Relaxed structures: K0.5Ag0.5NbO3/BiScO3 on BiScO3(001)

Each layer is strained to the substrate's lattice, and an alloy is one ordered cell. In a superlattice, the layers' middles were held while the interfaces relaxed.

Bulk K0.5Ag0.5NbO3, strained in its (001) plane, started from a⁻a⁻c⁻ tilts (K0.5Ag0.5NbO3), relaxed in r2SCAN:
{"group": "P2/c", "cell": {"a": 5.697, "b": 5.697, "c": 7.914, "beta": 90.01}, "sites": [["Ag", "2f", 0.5, 0.0003, 0.25], ["K", "2e", 0, 0.5, 0.25], ["Nb", "2a", 0, 0, 0], ["Nb", "2b", 0.5, 0.5, 0], ["O", "2e", 0, 0.0003, 0.75], ["O", "2f", 0.5, 0.4995, 0.75], ["O", "4g", 0.2501, 0.2499, 0.4998], ["O", "4g", 0.2504, 0.2496, 0.0002]]}

A superlattice of the two layers (6 Ag, 11 Bi, 7 K, 13 Nb, 72 O and 11 Sc atoms), relaxed in r2SCAN:
120
Lattice="5.697 0 0 0 5.697 0 0 0 47.8411" pbc="T T T"
O 3.996 1.346 0.42
O 4.421 4.08 0.492
O 0.577 0.192 2.02
Bi 5.448 2.597 2.045
O 2.345 3.06 2.021
Bi 2.756 5.35 1.956
O 4.106 1.261 3.499
O 4.628 3.971 3.627
Sc 5.69 0.018 4.02
Sc 2.859 2.841 4.043
O 1.828 4.644 4.417
O 1.131 1.746 4.508
Bi 2.791 0.196 6.049
Bi 0.032 3.043 6.018
O 5.043 5.53 6.041
O 3.511 2.67 6.055
O 1.069 1.757 7.596
O 1.78 4.605 7.596
Sc 0 0 8.044
Sc 2.849 2.849 8.044
O 3.917 1.092 8.492
O 4.628 3.94 8.492
O 0.654 0.177 10.055
Bi 5.654 2.648 10.055
O 2.194 3.025 10.055
Bi 2.892 5.496 10.055
O 3.917 1.092 11.618
O 4.628 3.94 11.618
Sc 0 0 12.066
Sc 2.849 2.849 12.066
O 1.069 1.757 12.514
O 1.78 4.605 12.514
Bi 2.805 0.201 14.077
O 3.503 2.672 14.077
Bi 0.043 3.049 14.077
O 5.043 5.52 14.077
O 1.759 4.617 15.648
O 1.031 1.786 15.665
Sc 2.872 2.877 16.085
Sc 5.674 5.686 16.067
O 3.875 1.075 16.5
O 4.559 4.009 16.566
Bi 2.918 5.532 18.03
O 0.633 0.266 18.071
O 2.254 2.957 18.078
Bi 0.091 2.566 18.18
O 3.934 1.079 19.598
O 4.596 3.902 19.98
Sc 5.694 0.041 20.112
Sc 2.834 2.795 20.118
O 0.981 1.796 20.312
O 1.514 4.383 20.483
Bi 0.142 3.281 21.832
K 2.856 0.105 22.164
O 3.073 2.748 22.196
O 5.489 5.569 22.207
O 1.443 4.233 23.958
O 1.418 1.404 24.062
Nb 2.888 2.999 24.105
Nb 5.696 0.191 24.164
O 4.281 4.238 24.238
O 4.287 1.402 24.273
K 2.795 0.026 26.113
O 2.751 2.851 26.116
O 0.108 5.578 26.1
Ag 5.595 2.94 26.157
O 4.323 1.438 27.997
O 1.455 1.38 28.109
Nb 2.64 2.838 28.065
O 4.246 4.307 28.055
Nb 5.525 5.693 28.075
O 1.395 4.227 28.154
O 5.673 0.005 30.044
O 2.924 2.827 30.046
Ag 5.586 2.854 30.09
K 2.805 5.691 30.06
Nb 0 0 32.013
O 1.424 1.425 32.013
O 4.275 1.426 32.013
Nb 2.849 2.849 32.013
O 1.422 4.271 32.014
O 4.273 4.272 32.014
O 0 0 33.992
K 2.849 0 33.992
O 2.848 2.848 33.992
Ag 5.696 2.849 33.992
Nb 0 0 35.97
O 1.424 1.425 35.971
O 4.275 1.426 35.971
Nb 2.849 2.849 35.97
O 1.422 4.271 35.97
O 4.273 4.272 35.97
O 0 0 37.949
K 2.848 0 37.949
Ag 0.001 2.848 37.949
O 2.849 2.849 37.949
O 1.453 1.424 39.899
O 4.308 1.43 39.945
Nb 2.675 2.853 39.899
O 1.449 4.267 39.912
O 4.292 4.281 39.948
Nb 5.547 0.01 39.951
K 2.813 0.052 41.894
O 2.819 2.815 41.896
Ag 5.626 2.956 41.883
O 0.083 5.674 41.901
O 4.294 4.247 43.739
O 4.292 1.408 43.834
Nb 2.884 3.016 43.818
Nb 0.015 0.187 43.921
O 1.491 4.255 43.925
O 1.441 1.433 43.986
K 2.878 0.085 45.799
Ag 5.681 2.999 45.838
O 5.578 5.512 45.793
O 3.145 2.898 45.896
O 1.181 1.79 47.583
Nb 2.736 2.833 47.76
O 1.802 4.583 47.809
Sc 0.006 5.66 47.835
